Relaxed structures from a DFT study of Zr(NEtMe)4 adsorbed on Si(111), with one CH3 on each top Si atom

They can include metastable forms and reference structures, such as a clean host or a free molecule. Learned potentials proposed many of the starting structures, and made any amorphous part.

A slab (C24H80N4Si72Zr), relaxed in r2SCAN+rVV10 with the first 36 atoms held:
181
Lattice="13.3149 0 0 -6.6574 11.531 0 0 0 35" pbc="T T F"
H 4.44 0.003 5
H 11.097 0.003 5
H 1.111 1.925 5
H 7.769 1.925 5
H -2.217 3.847 5
H 4.44 3.847 5
H 1.111 5.769 5
H 7.769 5.769 5
H -2.217 7.69 5
H 4.44 7.69 5
H -5.546 9.612 5
H 1.111 9.612 5
Si 4.438 0 6.495
Si 11.096 0 6.495
Si 1.11 1.922 6.495
Si 7.767 1.922 6.495
Si -2.219 3.844 6.495
Si 4.438 3.844 6.495
Si 1.11 5.766 6.495
Si 7.767 5.766 6.495
Si -2.219 7.687 6.495
Si 4.438 7.687 6.495
Si -5.548 9.609 6.495
Si 1.11 9.609 6.495
Si 0 0 7.28
Si 6.657 0 7.28
Si 3.329 1.922 7.28
Si 9.986 1.922 7.28
Si 0 3.844 7.28
Si 6.657 3.844 7.28
Si -3.329 5.766 7.28
Si 3.329 5.766 7.28
Si 0 7.687 7.28
Si 6.657 7.687 7.28
Si -3.329 9.609 7.28
Si 3.329 9.609 7.28
Si 0.001 0.001 9.628
Si 6.657 0 9.628
Si 3.329 1.923 9.628
Si 9.987 1.923 9.628
Si 0.001 3.844 9.629
Si 6.658 3.843 9.629
Si -3.328 5.764 9.628
Si 3.329 5.765 9.629
Si 0 7.687 9.629
Si 6.658 7.686 9.628
Si -3.329 9.609 9.628
Si 3.328 9.608 9.627
Si 2.22 0.002 10.412
Si 8.877 0.001 10.409
Si -1.109 1.922 10.414
Si 5.548 1.922 10.414
Si 2.22 3.844 10.416
Si 8.877 3.844 10.415
Si -1.11 5.765 10.414
Si 5.548 5.765 10.414
Si -4.437 7.686 10.412
Si 2.22 7.687 10.415
Si -1.11 9.609 10.413
Si 5.548 9.61 10.409
Si 2.22 0.002 12.76
Si 8.875 0.001 12.756
Si 5.546 1.922 12.764
Si 12.204 1.92 12.764
Si 2.219 3.841 12.767
Si 8.876 3.844 12.765
Si -1.111 5.764 12.765
Si 5.548 5.765 12.764
Si -4.437 7.683 12.761
Si 2.22 7.687 12.766
Si -1.112 9.608 12.762
Si 5.549 9.611 12.756
Si 7.765 1.921 13.55
Si 4.443 7.691 13.549
Si -5.545 9.608 13.539
Si 1.108 9.612 13.545
Si 4.435 11.528 13.55
Si 4.438 0 13.555
Si 1.107 1.919 13.558
Si 4.438 3.844 13.558
Si 11.095 3.841 13.556
Si 1.109 5.763 13.553
Si 7.767 5.765 13.557
Si -2.219 7.686 13.556
C -5.545 9.607 15.442
C 1.12 9.627 15.449
C 11.104 -0.001 15.454
C 1.108 1.913 15.466
C 7.771 1.908 15.456
C 4.441 3.842 15.465
C 11.098 3.832 15.463
C 1.097 5.764 15.459
C 7.769 5.765 15.464
C -2.217 7.689 15.463
C 4.453 7.682 15.453
C -2.221 11.529 15.462
H 10.984 1.013 15.842
H 6.937 1.321 15.847
H 8.695 1.468 15.834
H -1.282 3.418 15.847
H 0.289 5.141 15.847
H 0.953 6.776 15.842
H 3.666 7.029 15.833
H 5.406 7.314 15.838
H 6.954 8.994 15.829
H -4.609 9.209 15.838
H 2.071 9.253 15.832
H -5.671 10.618 15.832
H 0.981 10.64 15.833
H 5.394 11.139 15.832
H 4.327 1.011 15.853
H 0.286 1.309 15.855
H 2.041 1.502 15.855
H 0.996 2.925 15.861
H 7.689 2.918 15.86
H 3.622 3.235 15.856
H 10.279 3.224 15.852
H 5.376 3.435 15.853
H -2.328 4.842 15.862
H 4.326 4.854 15.858
H 6.948 5.162 15.855
H 2.038 5.385 15.861
H 8.703 5.354 15.852
H 7.659 6.778 15.856
H -3.035 7.08 15.855
H -1.281 7.285 15.852
H -2.335 8.701 15.852
H 4.286 8.679 15.865
H 0.326 8.999 15.857
H -3.043 10.928 15.852
H 3.643 10.918 15.869
H -1.288 11.117 15.852
H 2.33 7.502 17.552
H 9.74 1.733 17.846
H 5.732 9.833 17.9
H 12.129 0.986 18.019
H 4.414 6.652 18.291
H 1.652 8.953 18.262
H -6.121 10.754 18.271
H 7.88 0.076 18.361
H -1.371 2.7 18.41
C 2.129 8 18.513
H 7.162 8.992 18.488
C 6.57 9.911 18.609
C 11.698 1.688 18.736
H 0.215 7.011 18.746
C 10.195 1.511 18.826
N 3.382 8.267 19.193
C 8.372 0.041 19.346
N 9.811 0.187 19.258
C 1.142 7.147 19.308
C 4.233 7.095 19.284
H 9.777 2.263 19.519
H 1.547 6.156 19.521
H 12.175 1.51 19.702
H 5.208 7.363 19.704
H 1.44 10.608 19.803
H 3.813 6.304 19.922
H 7.915 0.823 19.973
N 6.075 10.111 19.954
Zr 4.03 10.035 20.066
H 0.902 7.626 20.261
H -4.922 8.608 20.372
H -5.493 11.061 20.615
C 7.117 10.281 20.947
C 7.893 9.003 21.258
H 7.217 8.233 21.638
H 9.61 1.071 21.776
H 6.652 10.645 21.868
H 3.684 7.827 21.962
H -4.656 9.19 22.014
H 11.345 0.938 22.073
N 3.663 9.93 22.099
C 10.358 0.837 22.534
C 3.539 8.616 22.704
C 3.503 10.971 23.093
H 2.547 8.463 23.155
H 10.284 1.581 23.33
H 4.284 8.47 23.501
H 2.506 10.901 23.562
H 4.225 10.804 23.91

A slab (C24H80N4Si72Zr), relaxed in r2SCAN+rVV10 with the first 36 atoms held:
181
Lattice="13.3149 0 0 -6.6574 11.531 0 0 0 35" pbc="T T F"
H 4.44 0.003 5
H 11.097 0.003 5
H 1.111 1.925 5
H 7.769 1.925 5
H -2.217 3.847 5
H 4.44 3.847 5
H 1.111 5.769 5
H 7.769 5.769 5
H -2.217 7.69 5
H 4.44 7.69 5
H -5.546 9.612 5
H 1.111 9.612 5
Si 4.438 0 6.495
Si 11.096 0 6.495
Si 1.11 1.922 6.495
Si 7.767 1.922 6.495
Si -2.219 3.844 6.495
Si 4.438 3.844 6.495
Si 1.11 5.766 6.495
Si 7.767 5.766 6.495
Si -2.219 7.687 6.495
Si 4.438 7.687 6.495
Si -5.548 9.609 6.495
Si 1.11 9.609 6.495
Si 0 0 7.28
Si 6.657 0 7.28
Si 3.329 1.922 7.28
Si 9.986 1.922 7.28
Si 0 3.844 7.28
Si 6.657 3.844 7.28
Si -3.329 5.766 7.28
Si 3.329 5.766 7.28
Si 0 7.687 7.28
Si 6.657 7.687 7.28
Si -3.329 9.609 7.28
Si 3.329 9.609 7.28
Si 0.001 -0.001 9.628
Si 6.657 0.001 9.63
Si 3.33 1.921 9.628
Si 9.985 1.922 9.629
Si 0 3.844 9.627
Si 6.656 3.844 9.629
Si 3.329 5.767 9.629
Si 9.984 5.767 9.627
Si 0.001 7.691 9.627
Si 6.657 7.688 9.629
Si -3.329 9.61 9.63
Si 3.329 9.611 9.628
Si 2.219 0.001 10.417
Si 8.876 0.001 10.416
Si -1.109 1.921 10.409
Si 5.548 1.923 10.418
Si 2.22 3.843 10.409
Si 8.875 3.844 10.412
Si -1.111 5.769 10.405
Si 5.548 5.767 10.416
Si -4.439 7.688 10.415
Si 2.22 7.69 10.411
Si -1.11 9.611 10.418
Si 5.547 9.61 10.414
Si 2.216 0.003 12.768
Si -1.111 1.921 12.756
Si 5.547 1.923 12.769
Si 2.22 3.841 12.756
Si 8.873 3.844 12.762
Si -1.11 5.772 12.75
Si 5.546 5.767 12.767
Si -4.439 7.687 12.766
Si 2.219 7.689 12.76
Si -1.112 9.611 12.769
Si 5.546 9.609 12.763
Si 2.217 11.53 12.767
Si -2.216 3.849 13.532
Si 1.109 5.764 13.533
Si 4.436 0.002 13.56
Si 11.095 0.001 13.552
Si 1.105 1.927 13.556
Si 7.768 1.922 13.558
Si 4.436 3.846 13.556
Si 7.766 5.766 13.557
Si -2.22 7.687 13.557
Si 4.436 7.689 13.559
Si 1.109 9.607 13.559
Si 7.765 9.609 13.552
C -2.192 3.84 15.434
C 1.111 5.765 15.434
C 4.434 0.006 15.467
C 11.104 0.003 15.459
C 1.108 1.934 15.461
C 7.775 1.929 15.465
C 4.424 3.851 15.463
C 7.771 5.758 15.464
C -2.218 7.677 15.464
C 4.434 7.688 15.466
C 1.112 9.602 15.466
C 7.753 9.61 15.457
H 11.016 1.019 15.849
H 2.044 1.522 15.844
H 7.639 2.941 15.85
H 10.34 3.189 15.826
H 3.586 3.267 15.846
H -1.233 3.47 15.8
H -2.347 4.84 15.845
H 0.305 5.148 15.836
H 8.708 5.349 15.848
H 2.052 5.376 15.825
H 0.982 6.777 15.82
H 6.948 8.982 15.843
H -5.713 10.62 15.842
H 5.374 11.108 15.844
H 4.315 1.02 15.854
H 0.293 1.329 15.864
H 6.969 1.308 15.862
H 8.719 1.544 15.855
H 1.004 2.945 15.862
H 5.345 3.423 15.865
H 4.328 4.867 15.851
H 6.953 5.151 15.855
H 7.66 6.769 15.86
H -3.04 7.073 15.852
H 3.613 7.085 15.858
H -1.285 7.264 15.852
H 5.367 7.276 15.857
H -2.329 8.688 15.86
H 4.324 8.7 15.858
H 0.294 8.994 15.856
H -4.619 9.235 15.86
H 2.048 9.194 15.853
H 0.997 10.613 15.86
H -3.043 10.932 15.86
H 3.616 10.948 15.858
H -1.289 11.134 15.861
H 1.81 0.127 17.703
H 9.227 3.626 17.845
H 3.164 2.132 17.904
H -1.721 3.001 18.046
H -0.119 6.27 17.965
H 2.885 5.265 18.125
H 2.064 6.828 18.128
H 12.658 0.219 18.194
H 10.594 1.577 18.288
H 6.687 10.149 18.506
H -1.388 5.242 18.617
C 1.438 0.235 18.735
C 10.877 2.541 18.748
C 9.638 3.43 18.838
C 2.584 6.104 18.757
C 6.695 11.193 18.828
C -0.483 5.794 18.885
C 2.85 2.145 18.96
N 1.509 1.623 19.138
H 3.485 6.587 19.143
H 2.92 3.183 19.301
H 9.881 4.386 19.307
H 8.855 2.952 19.428
H -4.534 11.165 19.357
H 3.592 1.563 19.528
N 0.495 4.914 19.489
H -0.783 6.603 19.572
C 1.698 5.619 19.904
H 6.317 11.236 19.853
N 11.554 2.318 20.01
Zr 0.199 2.929 20.065
H 1.427 6.484 20.533
H 10.448 0.603 20.551
H 2.287 4.955 20.55
C 10.78 1.566 20.972
H 9.883 2.1 21.311
H 11.389 1.353 21.853
H 2.237 1.25 21.953
N 0.789 2.743 22.018
H -0.808 4.043 22.338
C 1.792 1.938 22.673
H 1.266 5.353 22.845
C 0.015 3.588 22.914
H 2.605 2.535 23.109
H 1.356 1.341 23.489
C 0.805 4.704 23.592
H -0.472 2.967 23.684
H 1.593 4.301 24.229
H 0.149 5.312 24.219

A slab (C24H80N4Si72Zr), relaxed in r2SCAN+rVV10 with the first 36 atoms held:
181
Lattice="13.3149 0 0 -6.6574 11.531 0 0 0 35" pbc="T T F"
H 4.44 0.003 5
H 11.097 0.003 5
H 1.111 1.925 5
H 7.769 1.925 5
H -2.217 3.847 5
H 4.44 3.847 5
H 1.111 5.769 5
H 7.769 5.769 5
H -2.217 7.69 5
H 4.44 7.69 5
H -5.546 9.612 5
H 1.111 9.612 5
Si 4.438 0 6.495
Si 11.096 0 6.495
Si 1.11 1.922 6.495
Si 7.767 1.922 6.495
Si -2.219 3.844 6.495
Si 4.438 3.844 6.495
Si 1.11 5.766 6.495
Si 7.767 5.766 6.495
Si -2.219 7.687 6.495
Si 4.438 7.687 6.495
Si -5.548 9.609 6.495
Si 1.11 9.609 6.495
Si 0 0 7.28
Si 6.657 0 7.28
Si 3.329 1.922 7.28
Si 9.986 1.922 7.28
Si 0 3.844 7.28
Si 6.657 3.844 7.28
Si -3.329 5.766 7.28
Si 3.329 5.766 7.28
Si 0 7.687 7.28
Si 6.657 7.687 7.28
Si -3.329 9.609 7.28
Si 3.329 9.609 7.28
Si 0.001 0.001 9.629
Si 6.657 0.001 9.63
Si 3.33 1.924 9.628
Si 9.987 1.922 9.628
Si 0.001 3.844 9.629
Si 6.657 3.845 9.629
Si -3.328 5.766 9.628
Si 3.328 5.767 9.629
Si 0.001 7.689 9.629
Si 6.656 7.688 9.628
Si -3.328 9.611 9.628
Si 3.328 9.611 9.629
Si 2.22 0.003 10.412
Si 8.877 0.002 10.415
Si -1.109 1.922 10.414
Si 5.548 1.923 10.415
Si 2.22 3.845 10.415
Si 8.877 3.844 10.412
Si -1.109 5.767 10.412
Si 5.547 5.767 10.414
Si -4.439 7.689 10.409
Si 2.22 7.689 10.415
Si -1.11 9.61 10.415
Si 5.547 9.611 10.413
Si 2.22 0.004 12.762
Si 8.877 0.002 12.765
Si -1.109 1.924 12.764
Si 5.547 1.923 12.766
Si 2.22 3.845 12.765
Si 8.878 3.844 12.761
Si -1.109 5.771 12.761
Si 5.548 5.767 12.764
Si -4.439 7.691 12.756
Si 2.221 7.689 12.766
Si -1.11 9.61 12.765
Si 5.545 9.612 12.763
Si -2.217 3.849 13.547
Si 7.77 5.768 13.545
Si -5.549 9.613 13.543
Si 4.439 0.001 13.558
Si 11.095 0.003 13.557
Si 1.11 1.924 13.556
Si 7.766 1.924 13.554
Si 4.439 3.846 13.557
Si 1.11 5.767 13.553
Si -2.224 7.689 13.553
Si 4.44 7.689 13.558
Si 1.11 9.612 13.554
C 7.765 5.763 15.449
C -5.541 9.616 15.446
C 1.109 1.923 15.463
C 7.763 1.929 15.461
C -2.209 3.837 15.452
C 4.442 3.845 15.465
C 1.112 5.767 15.459
C -2.236 7.665 15.457
C 4.443 7.69 15.465
C 1.097 9.608 15.46
C -2.216 11.525 15.465
C 4.435 11.527 15.464
H 7.638 2.942 15.846
H 10.31 3.197 15.836
H -1.259 3.451 15.829
H 6.946 5.152 15.832
H 2.047 5.359 15.85
H 0.998 6.78 15.849
H 7.64 6.773 15.842
H -3.057 7.051 15.834
H -1.307 7.247 15.847
H 0.258 9.019 15.835
H 6.971 8.993 15.845
H -4.595 9.229 15.828
H -5.672 10.626 15.839
H 3.613 10.921 15.849
H 4.32 1.003 15.862
H 10.98 1.007 15.86
H 0.285 1.323 15.853
H 6.948 1.317 15.853
H 2.041 1.508 15.853
H 8.7 1.533 15.857
H 1.003 2.936 15.855
H 3.623 3.239 15.856
H 5.377 3.437 15.853
H -2.356 4.837 15.866
H 4.329 4.857 15.858
H 0.291 5.164 15.851
H 8.697 5.36 15.852
H 3.626 7.081 15.857
H 5.379 7.286 15.855
H -2.35 8.668 15.872
H 4.325 8.702 15.856
H 2.016 9.177 15.862
H 0.998 10.621 15.855
H -3.029 10.909 15.856
H -1.277 11.123 15.85
H 5.368 11.115 15.854
H -0.134 7.811 17.688
H 9.074 3.484 17.76
H -4.393 7.838 17.854
H 7.487 5.396 18.231
H -0.544 6.18 18.179
H 7.183 7.875 18.178
H -1.562 9.581 18.22
H -1.723 3.766 18.28
H 6.741 3.809 18.465
H -5.126 9.302 18.5
C -0.388 7.194 18.564
C 8.163 8.204 18.561
C 8.873 3.832 18.787
C 7.508 4.491 18.84
H 1.706 6.833 19.015
N 9.932 4.709 19.23
N -1.621 7.68 19.152
C -1.668 9.129 19.22
C -2.098 4.04 19.277
H 8.865 2.921 19.411
C 0.803 7.188 19.52
H -2.627 9.465 19.628
H -1.333 4.686 19.737
H 11.181 3.122 19.884
H 7.247 4.772 19.863
N 8.422 7.69 19.889
H 1.008 8.188 19.906
H -0.879 9.559 19.855
Zr -3.166 6.593 20.026
H 0.606 6.533 20.373
H 7.222 10.174 20.388
H 6.421 7.784 20.501
C 7.423 8.056 20.872
C 7.433 9.537 21.248
H -4.906 9.818 21.649
H 9.912 3.744 21.757
H 7.6 7.46 21.772
H -1.972 8.361 21.899
H 6.676 9.746 22.008
H 8.421 4.617 22.113
N -2.851 6.449 22.064
C 9.369 4.277 22.538
C -2.17 7.59 22.65
C -3.141 5.449 23.069
H -1.2 7.312 23.09
H 9.146 3.574 23.342
H -2.773 8.052 23.446
H -2.204 5.077 23.518
H 9.618 5.921 23.897

A slab (C24H80N4Si72Zr), relaxed in r2SCAN+rVV10 with the first 36 atoms held:
181
Lattice="13.3149 0 0 -6.6574 11.531 0 0 0 35" pbc="T T F"
H 4.44 0.003 5
H 11.097 0.003 5
H 1.111 1.925 5
H 7.769 1.925 5
H -2.217 3.847 5
H 4.44 3.847 5
H 1.111 5.769 5
H 7.769 5.769 5
H -2.217 7.69 5
H 4.44 7.69 5
H -5.546 9.612 5
H 1.111 9.612 5
Si 4.438 0 6.495
Si 11.096 0 6.495
Si 1.11 1.922 6.495
Si 7.767 1.922 6.495
Si -2.219 3.844 6.495
Si 4.438 3.844 6.495
Si 1.11 5.766 6.495
Si 7.767 5.766 6.495
Si -2.219 7.687 6.495
Si 4.438 7.687 6.495
Si -5.548 9.609 6.495
Si 1.11 9.609 6.495
Si 0 0 7.28
Si 6.657 0 7.28
Si 3.329 1.922 7.28
Si 9.986 1.922 7.28
Si 0 3.844 7.28
Si 6.657 3.844 7.28
Si -3.329 5.766 7.28
Si 3.329 5.766 7.28
Si 0 7.687 7.28
Si 6.657 7.687 7.28
Si -3.329 9.609 7.28
Si 3.329 9.609 7.28
Si 0 0 9.63
Si 6.658 -0.001 9.628
Si 3.328 1.922 9.628
Si 9.986 1.922 9.627
Si 0.001 3.844 9.629
Si 6.657 3.844 9.628
Si -3.328 5.768 9.627
Si 3.328 5.766 9.628
Si 0 7.688 9.63
Si 6.658 7.688 9.629
Si -3.328 9.61 9.628
Si 3.331 9.608 9.627
Si 2.22 0 10.414
Si -1.111 1.923 10.412
Si 5.547 1.921 10.409
Si 2.221 3.845 10.416
Si 8.878 3.845 10.408
Si -1.11 5.766 10.413
Si 5.547 5.767 10.411
Si -4.437 7.689 10.412
Si 2.22 7.689 10.414
Si -1.109 9.61 10.416
Si 5.549 9.609 10.416
Si 2.221 11.529 10.409
Si 5.547 1.921 12.756
Si 12.201 1.922 12.762
Si 2.221 3.844 12.766
Si 8.879 3.845 12.754
Si -1.112 5.766 12.763
Si 5.546 5.765 12.76
Si -4.439 7.687 12.761
Si 2.22 7.69 12.764
Si -1.111 9.61 12.767
Si 5.548 9.608 12.768
Si -4.438 11.529 12.764
Si 2.221 11.527 12.757
Si 1.106 1.921 13.544
Si 7.77 1.921 13.53
Si 1.107 5.768 13.548
Si 7.766 5.764 13.543
Si 4.438 0.003 13.558
Si 11.095 0 13.555
Si -2.221 3.845 13.556
Si 4.443 3.842 13.554
Si -2.221 7.687 13.556
Si 4.439 7.685 13.559
Si -5.547 9.608 13.557
Si 1.109 9.611 13.557
C 1.105 1.922 15.447
C 7.765 1.916 15.431
C 7.768 5.775 15.447
C 4.442 0.006 15.466
C 11.092 0.002 15.461
C 4.472 3.835 15.458
C 11.086 3.851 15.463
C 1.113 5.78 15.452
C -2.223 7.688 15.463
C 4.447 7.676 15.466
C -5.544 9.607 15.464
C 1.111 9.612 15.464
H 0.313 1.285 15.845
H 6.962 1.283 15.81
H 8.708 1.539 15.832
H 2.058 1.56 15.836
H 0.948 2.931 15.833
H 7.612 2.923 15.824
H 5.431 3.467 15.829
H -2.334 4.867 15.848
H 2.064 5.407 15.835
H 8.701 5.369 15.843
H 0.969 6.791 15.838
H 7.662 6.794 15.822
H 5.384 7.266 15.848
H 4.339 1.02 15.859
H 10.978 1.016 15.85
H 3.69 3.193 15.865
H 10.258 3.257 15.855
H -1.3 3.437 15.861
H 4.323 4.838 15.863
H 0.319 5.148 15.855
H 6.947 5.182 15.854
H -3.045 7.086 15.854
H 3.63 7.067 15.859
H -1.29 7.276 15.855
H -2.333 8.701 15.853
H 4.334 8.687 15.864
H 0.287 9.012 15.855
H 6.951 9.003 15.856
H -4.609 9.198 15.852
H 2.043 9.198 15.853
H -5.655 10.62 15.855
H 1.004 10.626 15.856
H -3.04 10.939 15.86
H 3.614 10.929 15.851
H -1.284 11.122 15.854
H 5.368 11.126 15.853
H 2.19 3.825 17.505
H 5.979 2.092 17.916
H 8.062 3.774 17.935
H 2.549 1.588 18.197
H 3.173 5.119 18.165
H 7.583 6.219 18.172
H 7.477 1.258 18.334
H 5.917 0.407 18.418
C 2.547 4.264 18.448
H 9.473 4.659 18.528
C 6.418 1.366 18.616
H 5.198 6.887 18.599
H 0.776 5.498 18.657
C 8.456 4.35 18.775
C 7.582 5.559 19.054
C 2.76 1.977 19.206
N 3.364 3.296 19.153
C 1.346 4.772 19.243
N 6.225 5.196 19.391
H 0.67 3.958 19.511
H 8.497 3.684 19.641
C 5.377 6.361 19.55
H 3.436 1.267 19.694
H 1.813 1.958 19.766
H 4.386 6.082 19.945
H 8.027 6.154 19.872
N 6.267 1.828 19.98
Zr 5.182 3.564 20.105
H 1.675 5.255 20.166
H -0.561 10.578 20.235
H 5.799 7.09 20.261
H 7.909 0.747 20.707
C 6.858 0.954 20.972
C -0.54 11.162 21.157
H -1.571 11.347 21.466
H 6.872 1.487 21.928
H 2.927 2.84 21.911
H -0.056 10.552 21.922
H 6.887 5.595 21.955
N 4.815 3.744 22.133
H 7.539 3.961 22.115
C 7.012 4.76 22.646
C 3.564 3.264 22.691
H 2.996 4.072 23.177
C 5.673 4.275 23.172
H 3.733 2.484 23.449
H 7.65 5.088 23.468
H 5.167 5.101 23.701
H 5.844 3.496 23.935

The free adsorbate (C12H32N4Zr), relaxed in r2SCAN+rVV10:
49
C12H32N4Zr
Zr -0.141 -0.024 -0.075
C 3.666 -0.948 1.141
C 2.93 0.316 0.7
N 1.9 0.083 -0.295
C 2.423 -0.207 -1.617
H 2.961 -1.659 1.577
H 4.168 -1.436 0.304
H 4.424 -0.713 1.891
H 3.659 1.047 0.315
H 2.463 0.77 1.579
H 1.603 -0.356 -2.328
H 3.037 0.623 -1.998
H 3.038 -1.117 -1.648
C -0.306 2.299 2.354
C -0.484 0.917 2.957
N -0.425 -0.145 1.974
C -0.578 -1.443 2.602
H -1.11 2.535 1.655
H 0.641 2.375 1.811
H -0.301 3.059 3.137
H 0.297 0.751 3.719
H -1.442 0.879 3.503
H 0.203 -1.622 3.356
H -0.519 -2.246 1.863
H -1.549 -1.541 3.111
C 0.702 3.037 -1.801
C -0.769 2.903 -1.454
N -1.086 1.612 -0.893
C -2.504 1.46 -0.632
H 0.991 2.296 -2.549
H 1.328 2.879 -0.92
H 0.913 4.029 -2.202
H -1.057 3.702 -0.748
H -1.374 3.075 -2.359
H -2.714 0.501 -0.13
H -3.103 1.468 -1.555
H -2.896 2.25 0.027
C -3.048 -2.756 -1.414
C -1.894 -1.91 -1.948
N -0.797 -1.743 -1.014
C -0.026 -2.954 -0.807
H -3.853 -2.819 -2.148
H -3.448 -2.317 -0.498
H -2.727 -3.774 -1.188
H -2.274 -0.919 -2.217
H -1.522 -2.361 -2.884
H 0.316 -3.382 -1.762
H -0.582 -3.738 -0.276
H 0.869 -2.738 -0.213
